Relaxed point defects in Lu2Hf2O7 (C2/m)

Each is one defect in a periodic cell, named by the atoms that it adds and removes. Nearby atoms may have rearranged, and its site needn't be the most stable one. Unless it was free, the lattice is the bulk crystal's, which may come from another functional.

One interstitial S atom (Hf30Lu30O105S), relaxed in r2SCAN:
166
Lattice="-12.6382 0 -5.4455 8.7477 0 -10.834 4.3738 -13.9471 -5.417" pbc="T T T"
Hf 1.561 -9.294 -18.422
O 9.612 -13.853 -17.699
O -0.608 -9.299 -17.72
O -1.863 -12.326 -17.353
O 4.936 -12.326 -17.359
O 1.536 -10.935 -17.357
O -1.82 -6.327 -17.356
O 1.557 -7.669 -17.336
Lu 2.918 -12.195 -16.279
Lu -0.481 -11.074 -16.269
Lu 6.306 -11.052 -16.275
Lu -3.872 -6.464 -16.273
Lu 2.931 -6.396 -16.26
Lu -3.83 -2.957 -16.267
Lu 9.709 -12.122 -16.236
Lu -0.453 -7.544 -16.249
O 0.905 -12.323 -15.192
O 7.691 -12.291 -15.179
O -2.502 -10.937 -15.193
O 4.29 -10.93 -15.195
O -2.472 -7.672 -15.171
O 4.295 -7.678 -15.19
O 0.924 -6.285 -15.166
O 0.909 -3.017 -15.187
O 11.149 -10.971 -15.101
O -2.465 -1.717 -15.147
O 9.836 -13.912 -14.784
O -0.344 -9.316 -14.814
O 6.443 -9.307 -14.812
O -3.744 -4.659 -14.831
O 3.06 -4.634 -14.797
Hf 7.671 -13.913 -14.086
Hf -2.526 -9.308 -14.11
Hf 4.274 -9.306 -14.104
Hf 11.093 -9.31 -14.072
Hf 0.886 -4.647 -14.1
Hf -2.529 -0.048 -14.124
O -0.98 -13.934 -13.579
O -4.379 -9.286 -13.587
O 9.239 -9.335 -13.553
O -0.968 -4.653 -13.57
O 5.836 -4.729 -13.604
O -4.371 -0.053 -13.558
O 5.825 -13.908 -13.549
O 2.432 -9.302 -13.536
O 2.445 -0.009 -13.54
Hf 3.977 -13.915 -13.004
Hf -6.22 -9.277 -13.024
Hf 0.578 -9.288 -13.015
Hf 7.388 -9.311 -13.014
Hf -2.814 -4.643 -13.02
Hf 3.997 -4.65 -12.994
Hf -6.222 0 -13.024
Hf 0.587 -0.01 -13.021
O 1.811 -13.942 -12.317
O 8.607 -13.941 -12.287
O -1.604 -9.285 -12.308
O 5.213 -9.299 -12.302
O 8.681 -4.78 -12.289
O 1.808 -4.663 -12.297
O -4.996 -4.636 -12.335
O -1.59 -0.01 -12.323
O -2.866 -12.313 -11.956
O 3.94 -12.257 -11.971
O 0.521 -10.924 -11.953
O -6.265 -1.639 -11.956
O -6.234 -10.891 -11.918
O 7.359 -10.943 -11.94
O 0.553 -7.661 -11.932
O 7.376 -7.708 -11.897
O -6.237 -7.644 -11.949
O -2.84 -6.263 -11.931
O 3.968 -6.281 -11.916
O -2.838 -3.02 -11.936
O 3.932 -3.035 -11.895
O 0.561 -1.639 -11.936
O 7.599 -1.157 -11.547
Lu -4.874 -12.197 -10.865
Lu 1.928 -12.148 -10.892
Lu -1.483 -11.062 -10.864
Lu -8.252 -7.516 -10.856
Lu -1.463 -7.526 -10.855
Lu -4.857 -6.395 -10.859
Lu -4.864 -2.875 -10.87
Lu -1.454 -1.771 -10.852
Lu 8.749 -12.178 -10.839
Lu 5.346 -11.062 -10.845
Lu -8.25 -11.025 -10.849
Lu 5.348 -7.543 -10.836
Lu 1.947 -6.427 -10.842
Lu 1.936 -2.892 -10.838
Lu 5.288 -1.733 -10.8
O -6.914 -12.388 -9.83
O -0.11 -12.311 -9.78
O 6.741 -12.316 -9.771
O -3.493 -10.938 -9.777
O -3.487 -7.666 -9.778
O 3.332 -7.692 -9.761
O -6.863 -6.27 -9.768
O -0.074 -6.29 -9.763
O 6.739 -6.289 -9.75
O -6.881 -3.009 -9.778
O -0.072 -3.021 -9.758
O 6.728 -3.031 -9.82
O -3.48 -1.628 -9.785
O 3.311 -1.605 -9.751
O 3.325 -10.95 -9.746
O 2.069 -13.834 -9.444
O -8.112 -9.286 -9.397
O -1.34 -9.298 -9.405
O 5.48 -9.31 -9.38
O 2.08 -4.66 -9.39
O -4.72 -4.631 -9.396
O -8.141 -0.007 -9.41
O -1.321 -0.009 -9.4
Hf -0.083 -13.927 -8.678
Hf -3.504 -9.3 -8.704
Hf 3.303 -9.316 -8.666
Hf -0.096 -4.66 -8.688
Hf -6.886 -4.637 -8.692
Hf 6.707 -4.642 -8.698
Hf -3.501 -0.006 -8.697
O 4.85 -13.818 -8.164
O 1.444 -9.254 -8.164
O -1.948 -4.621 -8.165
O 4.861 -4.63 -8.155
O -5.347 -9.306 -8.149
O -8.731 -4.661 -8.148
Hf 3.012 -13.686 -7.665
Hf -0.399 -9.266 -7.607
Hf -10.581 -4.696 -7.604
Hf -3.785 -4.611 -7.59
Hf 3.018 -4.649 -7.59
Hf -7.198 -0.001 -7.61
O -2.576 -9.284 -6.897
O 4.252 -9.261 -6.87
O 0.848 -4.66 -6.894
O -5.956 -4.629 -6.883
O -9.383 -0.015 -6.91
O 2.923 -12.04 -6.635
O -0.433 -7.618 -6.556
O -0.408 -10.867 -6.485
O 3.007 -6.267 -6.493
O -3.788 -6.227 -6.483
O -10.612 -3.051 -6.532
O -3.821 -2.955 -6.545
O 2.984 -3.017 -6.516
O -7.207 -1.621 -6.513
O -0.379 -1.546 -6.437
Lu -2.43 -7.532 -5.427
Lu 0.982 -6.432 -5.432
Lu -5.816 -2.865 -5.422
Lu 0.961 -2.91 -5.442
Lu -9.225 -1.785 -5.447
Lu -2.415 -1.765 -5.413
Lu 4.364 -1.769 -5.422
O -1.113 -3.287 -4.598
O 2.354 -7.703 -4.361
O -0.989 -6.417 -4.264
O -4.42 -1.623 -4.325
O 2.331 -1.642 -4.33
O 1.125 -4.674 -3.964
O -9.096 -0.015 -3.992
Hf -1.036 -4.741 -3.272
Hf 2.337 0.001 -3.274
S -1.754 -2.263 -1.963

One interstitial Ni atom (Hf12Lu12NiO42, charge +2, atomic moments summing to 1.9 μB), loosely relaxed in r2SCAN:
67
Lattice="-0.9714 9.2981 5.4227 -0.9714 -9.2981 5.4227 10.2072 4.649 0.0171" pbc="T T T"
O 4.787 3.011 1.033
O 1.405 1.671 1.103
O 3.532 -0.005 1.455
O 6.948 4.665 1.475
Hf 4.764 4.656 2.138
Hf 1.363 0.011 2.16
O 2.902 4.636 2.611
O -0.475 0.032 2.723
O 6.316 0.134 2.687
Hf 1.063 -4.672 3.219
Hf 4.472 0.044 3.252
Hf 1.094 4.64 3.256
Hf 7.89 4.658 3.279
O 5.697 4.667 3.945
O 2.299 0.023 3.975
O 9.102 -0.003 3.956
O 9.125 9.245 3.97
O 1.02 -6.307 4.296
O 1.056 -3.038 4.306
O 4.473 -1.605 4.308
O 4.403 1.698 4.325
O 1.065 6.271 4.317
O 7.883 -3.106 4.374
O 7.872 3.01 4.382
O 1.12 3.07 4.425
O 7.852 6.286 4.354
O 4.456 7.64 4.369
Lu 5.863 2.908 5.314
Lu 2.371 -7.515 5.438
Lu -0.894 -2.878 5.383
Lu 5.831 -2.881 5.403
Lu 2.451 -1.775 5.391
Lu 9.236 -1.784 5.397
Lu -0.955 2.867 5.437
Lu 5.855 6.417 5.445
Lu 2.429 7.508 5.449
Lu 9.237 11.048 5.389
Lu 2.449 1.735 5.459
Lu 5.82 12.208 5.527
O 0.372 7.709 6.445
O 3.837 -3.009 6.491
O 0.443 -1.643 6.489
O 7.218 -1.642 6.475
O 0.398 1.569 6.51
O 3.799 6.198 6.48
O 7.22 7.689 6.535
O 7.284 11.008 6.522
O 6.989 1.71 6.732
O 4.023 2.784 6.773
O -0.831 4.674 6.838
O -0.892 -4.601 6.861
O 2.584 -0.054 6.886
O 5.995 4.643 6.878
Hf 7.271 -0.063 7.591
Hf 0.404 -0.038 7.6
Hf 3.788 4.617 7.616
Hf 7.197 9.344 7.579
Ni 5.358 2.012 8.129
O 1.932 4.538 8.057
O 5.369 0.04 8.159
O -1.405 -0.145 8.273
Hf 3.459 -0.069 8.69
Hf 6.929 4.613 8.657
O 1.41 0.051 9.4
O 4.733 4.646 9.389
O 3.719 1.714 9.536
O 6.685 2.775 9.488

One interstitial Ni atom (Hf12Lu12NiO42, charge +4, atomic moments summing to 1.9 μB), loosely relaxed in r2SCAN:
67
Lattice="-0.9714 9.2981 5.4227 -0.9714 -9.2981 5.4227 10.2072 4.649 0.0171" pbc="T T T"
Lu 6.809 2.943 0.124
O 4.8 2.992 0.958
O 1.296 1.671 1.157
O 3.493 0.013 1.492
O 6.961 4.657 1.49
Hf 4.759 4.636 2.108
Hf 1.334 -0.011 2.2
O 2.87 4.557 2.462
O 6.315 0.225 2.655
O -0.473 -0.106 2.843
Hf 1.112 4.641 3.231
Hf 4.483 0.083 3.262
Hf 7.877 4.644 3.31
O 9.128 0.022 3.912
O 5.667 4.67 3.934
O 2.3 0.034 4.004
O 9.143 9.228 3.953
O 1.154 -3.055 4.248
O 0.975 -6.316 4.3
O 7.876 -3.081 4.336
O 4.506 -1.563 4.324
O 4.367 1.741 4.344
O 1.116 6.254 4.314
O 7.831 6.3 4.338
O 1.129 3.082 4.424
O 4.428 7.625 4.357
O 7.849 2.999 4.464
Lu -0.766 -2.846 5.274
Lu 5.843 2.948 5.293
Lu 5.832 -2.872 5.409
Lu 2.491 -1.777 5.393
Lu 9.206 -1.759 5.365
Lu -0.955 2.853 5.43
Lu -0.92 6.378 5.372
Lu 5.85 6.433 5.444
Lu 2.238 -7.488 5.542
Lu 2.413 1.717 5.455
Lu 2.425 7.515 5.493
O 0.373 7.706 6.448
O 3.865 -3.008 6.504
O 7.219 -1.653 6.506
O 0.488 -1.633 6.48
O 0.369 1.527 6.504
O 3.795 6.219 6.529
O 7.221 7.704 6.528
O 7.33 11.034 6.476
O -0.95 -4.494 6.828
O -0.814 4.676 6.805
O 2.598 -0.062 6.909
O 6.752 1.749 6.897
O 4.139 2.725 6.865
O 5.995 4.676 6.868
Hf 0.389 -0.053 7.622
Hf 7.321 -0.078 7.592
Hf 3.805 4.63 7.646
Hf 7.198 9.371 7.553
O 1.946 4.382 7.977
Ni 5.342 1.918 8.129
O 5.382 0.07 8.229
O -1.4 -0.239 8.349
Hf 0.12 4.588 8.603
Hf 6.924 4.632 8.635
Hf 3.397 -0.083 8.708
O 1.449 0.144 9.432
O 3.919 1.784 9.354
O 6.582 2.718 9.393
O 4.743 4.675 9.406

One interstitial Ni atom (Hf12Lu12NiO42, charge -2), loosely relaxed in r2SCAN:
67
Lattice="-0.9714 9.2981 5.4227 -0.9714 -9.2981 5.4227 10.2072 4.649 0.0171" pbc="T T T"
O 1.373 1.504 1.068
O 4.859 2.928 1.294
O 3.577 -0.052 1.484
O 6.955 4.643 1.507
Hf 1.399 -0.112 2.161
Hf 4.523 4.64 2.293
O -0.473 -0.175 2.67
O 6.364 -0.158 2.787
Hf 1.095 -4.657 3.334
Hf 4.501 -0.101 3.299
Hf 1.443 4.646 3.266
Hf 7.886 4.576 3.285
O 2.322 -0.021 3.97
O 9.135 -0.009 4.034
O 5.758 4.615 4.042
O 0.898 2.89 4.073
O 0.883 6.398 4.081
O 8.936 9.3 4.121
O 7.869 2.924 4.347
O 1.061 -6.312 4.381
O 1.073 -3.001 4.38
O 7.863 -2.972 4.441
O 4.417 -1.749 4.361
O 7.915 6.203 4.383
O 4.564 1.449 4.484
O 4.589 7.838 4.453
Ni 3.497 4.643 4.805
Lu 2.424 1.881 5.271
Lu 2.43 7.407 5.255
Lu -0.947 2.896 5.386
Lu -0.953 6.39 5.411
Lu 5.879 6.404 5.427
Lu 2.459 -7.52 5.533
Lu -0.942 -6.391 5.539
Lu -0.93 -2.899 5.518
Lu 2.454 -1.78 5.531
Lu 5.88 2.856 5.465
Lu 5.835 12.21 5.53
Lu 5.83 -2.889 5.563
O 3.801 3.135 6.427
O 0.398 -1.501 6.485
O 0.516 1.751 6.508
O 3.82 6.207 6.45
O 0.528 7.547 6.506
O 7.267 7.636 6.543
O 7.194 10.874 6.542
O 7.198 -1.618 6.623
O 7.291 1.734 6.641
O 3.864 -2.939 6.727
O 2.585 0.052 6.899
O -0.799 4.643 6.945
O -0.904 -4.642 6.95
O 5.994 4.657 6.971
O 1.688 -4.69 7.118
Hf 0.431 0.112 7.589
Hf 7.237 9.256 7.64
Hf 7.265 0.049 7.677
Hf 3.82 4.664 7.661
O -1.428 0.165 8.138
O 5.347 0.191 8.065
O 1.999 4.644 8.281
Hf 3.54 0.101 8.701
Hf 6.946 4.708 8.768
O 1.358 0.021 9.396
O 4.765 4.67 9.468
O 3.456 1.75 9.771
O 6.934 3.105 9.885

One interstitial Ni atom (Hf12Lu12NiO42, charge -1, atomic moments summing to 0.8 μB), loosely relaxed in r2SCAN:
67
Lattice="-0.9714 9.2981 5.4227 -0.9714 -9.2981 5.4227 10.2072 4.649 0.0171" pbc="T T T"
O 1.382 1.602 1.056
O 4.787 2.959 1.126
O 3.528 -0.019 1.453
O 6.938 4.613 1.538
Hf 1.332 -0.011 2.163
Hf 4.782 4.592 2.207
O 6.309 -0.046 2.684
O 9.678 4.715 2.659
O 2.938 4.535 2.801
Hf 1.057 -4.637 3.257
Hf 4.468 -0.034 3.262
Hf 1.061 4.573 3.284
Hf 7.901 4.835 3.406
O 7.624 6.72 3.941
O 2.304 -0.031 3.952
O 9.087 0.004 3.995
O 5.7 4.644 4.02
O 9.107 9.278 3.999
O 0.999 -2.974 4.298
O 0.978 2.876 4.256
O 4.418 7.699 4.332
O 1.058 -6.223 4.395
O 7.873 -3.057 4.36
O 4.48 -1.662 4.354
O 4.48 1.594 4.352
O 1.069 6.168 4.425
O 7.881 3.149 4.534
Lu 2.415 -7.551 5.411
Lu 2.446 -1.817 5.42
Lu 9.232 -1.762 5.447
Lu 2.433 1.771 5.406
Lu -0.974 6.337 5.438
Lu 5.828 6.438 5.396
Lu 9.199 7.324 5.436
Lu 2.407 7.534 5.399
Lu -0.925 -2.858 5.514
Lu 5.833 -2.934 5.47
Lu 5.827 2.849 5.478
Lu 5.832 12.154 5.485
Ni 8.31 4.444 6.105
O 3.797 -3.103 6.501
O 7.212 -1.636 6.464
O 7.201 1.543 6.541
O 3.779 3.058 6.496
O 3.808 6.296 6.503
O 0.386 7.662 6.497
O 7.203 10.854 6.514
O 7.223 7.585 6.553
O 0.6 -1.834 6.686
O 0.61 1.832 6.693
O 2.566 -0.015 6.819
O -0.829 -4.687 6.904
O -0.85 4.58 6.886
O 5.936 4.633 6.918
Hf 0.392 0.009 7.433
Hf 7.155 -0.085 7.648
Hf 3.78 4.674 7.599
Hf 7.202 9.235 7.606
O 5.282 0.058 8.08
O 8.721 4.564 8.076
O 1.957 4.745 8.21
Hf 3.449 0.019 8.659
Hf 6.877 4.609 8.726
O 1.262 0.01 9.327
O 4.729 4.621 9.414
O 3.462 1.635 9.767
O 6.881 2.988 9.812

One interstitial Ni atom (Hf12Lu12NiO42, charge +1, atomic moments summing to 1 μB), loosely relaxed in r2SCAN:
67
Lattice="-0.9714 9.2981 5.4227 -0.9714 -9.2981 5.4227 10.2072 4.649 0.0171" pbc="T T T"
O 4.818 3.006 1.004
O 1.395 1.658 1.081
O 3.543 0.028 1.459
O 6.957 4.643 1.466
Hf 4.772 4.634 2.118
Hf 1.367 0.022 2.171
O 2.899 4.619 2.587
O -0.475 -0.004 2.734
O 6.327 0.063 2.719
Hf 1.077 -4.649 3.245
Hf 4.48 0.048 3.259
Hf 1.09 4.673 3.254
Hf 7.883 4.65 3.277
O 5.696 4.68 3.93
O 2.304 0.026 3.974
O 9.105 0.018 3.981
O 9.151 9.291 4.008
O 1.026 -6.281 4.319
O 1.032 -3.003 4.321
O 7.877 -2.995 4.336
O 4.417 1.712 4.304
O 1.082 6.289 4.342
O 7.866 6.284 4.342
O 4.476 -1.575 4.358
O 7.858 3.03 4.427
O 1.106 3.064 4.373
O 4.39 7.591 4.361
Lu 2.4 -7.509 5.41
Lu -0.897 -2.867 5.387
Lu 5.847 -2.865 5.43
Lu 2.455 -1.771 5.398
Lu 9.227 -1.747 5.431
Lu 2.444 1.758 5.435
Lu -0.952 2.878 5.43
Lu 5.832 2.95 5.356
Lu -0.948 6.427 5.433
Lu 5.849 6.431 5.431
Lu 5.874 12.191 5.419
Lu 2.435 7.522 5.478
O 3.834 -3.017 6.493
O 0.439 -1.642 6.511
O 7.22 -1.631 6.536
O 0.439 1.605 6.494
O 0.421 7.676 6.534
O 7.232 7.676 6.516
O 7.241 10.935 6.514
O 3.815 6.275 6.551
O 3.902 2.926 6.654
O 6.835 1.666 6.757
O -0.918 -4.555 6.886
O 2.587 -0.058 6.87
O -0.821 4.645 6.878
O 5.971 4.687 6.868
Hf 0.394 -0.011 7.583
Hf 3.814 4.661 7.64
Hf 7.202 9.306 7.593
Hf 7.208 -0.046 7.668
Ni 5.03 1.797 7.857
O -1.446 -0.004 8.11
O 1.963 4.638 8.16
O 5.408 -0.111 8.445
Hf 3.439 -0.095 8.69
Hf 6.917 4.67 8.677
O 1.367 0.031 9.395
O 4.755 4.702 9.414
O 3.608 1.712 9.512
O 6.918 3.056 9.79

One interstitial Ni atom (Hf12Lu12NiO42, charge +3, atomic moments summing to 1 μB), loosely relaxed in r2SCAN:
67
Lattice="-0.9714 9.2981 5.4227 -0.9714 -9.2981 5.4227 10.2072 4.649 0.0171" pbc="T T T"
O 4.811 2.983 0.955
O 1.311 1.674 1.156
O 3.495 0.009 1.478
O 6.963 4.651 1.486
Hf 4.761 4.624 2.101
Hf 1.335 -0.012 2.193
O 2.871 4.55 2.466
O 6.311 0.175 2.655
O -0.475 -0.101 2.831
Hf 1.08 -4.698 3.192
Hf 1.107 4.644 3.234
Hf 4.477 0.059 3.253
Hf 7.874 4.628 3.309
O 9.116 0.018 3.931
O 5.666 4.668 3.927
O 2.302 0.024 3.993
O 9.156 9.229 3.958
O 0.976 -6.309 4.308
O 1.125 -3.042 4.259
O 4.503 -1.58 4.324
O 4.378 1.722 4.312
O 1.111 6.262 4.306
O 7.845 6.276 4.346
O 7.892 -3.109 4.364
O 1.135 3.082 4.421
O 4.425 7.63 4.356
O 7.839 2.994 4.468
Lu -0.787 -2.849 5.301
Lu 5.815 2.945 5.302
Lu 5.841 -2.881 5.409
Lu 2.489 -1.775 5.391
Lu 9.2 -1.759 5.38
Lu -0.951 2.857 5.428
Lu -0.952 6.387 5.363
Lu 5.851 6.433 5.441
Lu 2.256 -7.492 5.525
Lu 2.438 1.734 5.455
Lu 2.426 7.516 5.476
Lu 5.863 12.229 5.527
O 0.365 7.713 6.434
O 3.856 -3.025 6.492
O 0.488 -1.627 6.48
O 7.211 -1.63 6.498
O 0.39 1.547 6.508
O 3.79 6.216 6.511
O 7.222 7.704 6.513
O 7.317 11.025 6.518
O -0.948 -4.496 6.839
O 4.061 2.773 6.801
O -0.818 4.668 6.818
O 2.614 -0.06 6.903
O 6.736 1.75 6.883
O 5.998 4.676 6.87
Hf 7.287 -0.06 7.61
Hf 0.406 -0.038 7.616
Hf 3.8 4.627 7.636
Hf 7.198 9.356 7.562
O 1.942 4.446 8.028
Ni 5.323 1.938 8.118
O -1.389 -0.204 8.314
O 5.406 0.036 8.301
Hf 6.931 4.606 8.642
Hf 3.436 -0.074 8.702
O 3.898 1.802 9.35
O 1.454 0.143 9.425
O 6.655 2.735 9.442
O 4.752 4.666 9.398

One interstitial Ni atom (Hf30Lu30NiO105), relaxed in r2SCAN:
166
Lattice="-12.6382 0 -5.4455 8.7477 0 -10.834 4.3738 -13.9471 -5.417" pbc="T T T"
O 6.808 -13.919 -18.947
Hf 1.558 -9.3 -18.419
O 9.606 -13.889 -17.719
O -0.611 -9.303 -17.714
O -1.855 -12.329 -17.368
O -1.854 -6.333 -17.356
O 4.922 -12.331 -17.346
O 1.538 -10.938 -17.35
O 1.54 -7.668 -17.342
Lu 2.914 -12.202 -16.264
Lu -0.481 -11.078 -16.272
Lu 6.305 -11.074 -16.262
Lu 2.921 -6.405 -16.267
Lu -3.861 -2.91 -16.314
Lu 9.708 -12.146 -16.225
Lu -0.466 -7.544 -16.25
Lu -3.885 -6.451 -16.227
O 0.899 -12.337 -15.191
O 7.679 -12.324 -15.165
O -2.499 -10.934 -15.201
O 4.291 -10.947 -15.175
O -2.472 -7.666 -15.155
O 4.282 -7.701 -15.21
O 0.911 -6.278 -15.169
O 0.902 -3.012 -15.178
O -2.501 -1.654 -15.206
O 11.12 -10.945 -15.103
O -3.761 -13.938 -14.828
O -0.345 -9.314 -14.813
O 6.442 -9.314 -14.81
O -3.757 -4.643 -14.821
O 3.059 -4.639 -14.805
Hf -2.527 -9.31 -14.109
Hf 4.272 -9.311 -14.102
Hf 11.088 -9.292 -14.067
Hf 0.879 -4.643 -14.096
Hf -2.528 -0.026 -14.119
O -4.38 -9.283 -13.591
O -0.971 -4.639 -13.561
O -4.375 -0.042 -13.573
O 2.431 -9.31 -13.532
O 9.238 -9.295 -13.536
O 5.814 -4.992 -13.548
Hf -6.221 -9.283 -13.021
Hf 0.578 -9.285 -13.012
Hf 7.385 -9.286 -13.009
Hf 3.986 -4.699 -13.002
Hf -2.822 -4.635 -13.019
Hf -6.225 -0.007 -13.034
Hf 0.578 -0.011 -13.013
O -1.604 -9.28 -12.308
O 5.211 -9.292 -12.297
O 8.633 -4.769 -12.253
O 1.813 -4.655 -12.294
O -5.002 -4.627 -12.329
O -1.595 -0.019 -12.311
O -2.858 -12.316 -11.952
O 0.523 -10.929 -11.965
O 3.975 -12.322 -11.942
O -6.23 -10.895 -11.914
O 7.364 -10.925 -11.949
O 0.551 -7.661 -11.919
O 7.37 -7.676 -11.894
O -6.239 -7.649 -11.948
O -2.845 -6.258 -11.932
O 3.907 -6.315 -11.902
O 4.008 -3.051 -11.948
O -2.845 -3.009 -11.936
O -6.265 -1.635 -11.949
O 0.568 -1.644 -11.934
O 7.473 -1.462 -11.914
Lu -4.87 -12.19 -10.855
Lu 8.76 -12.168 -10.86
Lu 1.936 -12.142 -10.892
Lu -1.482 -11.05 -10.869
Lu -8.253 -7.52 -10.858
Lu -1.466 -7.516 -10.85
Lu -4.86 -6.394 -10.862
Lu -4.869 -2.872 -10.861
Lu 1.957 -2.894 -10.853
Lu 5.352 -1.738 -10.889
Lu 5.352 -11.061 -10.843
Lu -8.254 -11.035 -10.842
Lu 5.338 -7.528 -10.835
Lu 1.931 -6.424 -10.818
Lu -1.453 -1.774 -10.845
O -6.895 -12.347 -9.79
O -0.094 -12.261 -9.763
O 6.781 -12.281 -9.778
O -3.49 -10.927 -9.779
O 3.32 -10.914 -9.783
O -3.487 -7.657 -9.774
O -6.869 -6.265 -9.777
O -0.091 -6.265 -9.755
O -6.891 -3.004 -9.772
O -0.057 -3.01 -9.756
O 6.738 -3.021 -9.847
O -3.477 -1.637 -9.769
O 3.351 -1.628 -9.801
O 3.328 -7.664 -9.726
O 6.714 -6.268 -9.734
O 2.058 -13.824 -9.423
O -8.119 -9.286 -9.391
O -1.338 -9.291 -9.407
O 5.479 -9.298 -9.381
O -4.726 -4.629 -9.396
O 2.08 -4.643 -9.374
O -1.319 -0.02 -9.376
O 5.481 0 -9.392
Hf -0.1 -13.888 -8.682
Hf 6.705 -13.895 -8.675
Hf -3.508 -9.295 -8.703
Hf 3.305 -9.304 -8.667
Hf -6.9 -4.637 -8.694
Hf -0.097 -4.639 -8.671
Hf 6.705 -4.614 -8.694
Hf -3.499 -0.012 -8.685
Hf 3.301 -0.016 -8.687
O -8.755 -4.678 -8.174
O 4.879 -13.602 -8.12
O -5.348 -9.296 -8.144
O 1.452 -9.297 -8.139
O -1.946 -4.605 -8.134
O 4.86 -4.571 -8.13
O 1.455 -0.07 -8.129
O -5.35 -0.006 -8.144
Hf 3.019 -13.741 -7.645
Hf -0.398 -9.305 -7.61
Hf -10.595 -4.707 -7.606
Hf -3.794 -4.622 -7.588
Hf 3.015 -4.629 -7.571
Hf -7.2 -0.002 -7.609
Hf -0.389 -0.03 -7.563
O -2.577 -9.31 -6.897
O 4.248 -9.28 -6.867
O -5.969 -4.634 -6.888
O 0.835 -4.648 -6.867
O -9.379 -0.007 -6.901
O -2.565 -0.004 -6.883
O 4.237 -0.002 -6.886
O -0.431 -7.65 -6.577
O 2.921 -12.14 -6.53
O -0.42 -10.911 -6.488
O 3.013 -6.269 -6.511
O -3.801 -6.247 -6.499
O -10.596 -3.087 -6.507
O -3.821 -2.992 -6.502
O 2.964 -3.017 -6.458
O -7.224 -1.635 -6.529
O -0.419 -1.619 -6.406
Lu 0.983 -6.451 -5.455
Lu -2.441 -7.561 -5.449
Lu -5.836 -2.866 -5.425
Lu 0.962 -2.911 -5.366
Lu -9.233 -1.783 -5.45
Lu 4.359 -1.75 -5.408
Lu -2.461 -1.74 -5.389
O 2.363 -7.686 -4.357
O -1.162 -3.202 -4.359
O -4.475 -1.56 -4.365
O -0.977 -6.464 -4.309
O 2.309 -1.597 -4.308
O 1.085 -4.711 -3.957
O -9.101 -0.015 -3.985
Hf -1.075 -4.861 -3.198
Ni -1.216 -2.328 -2.721
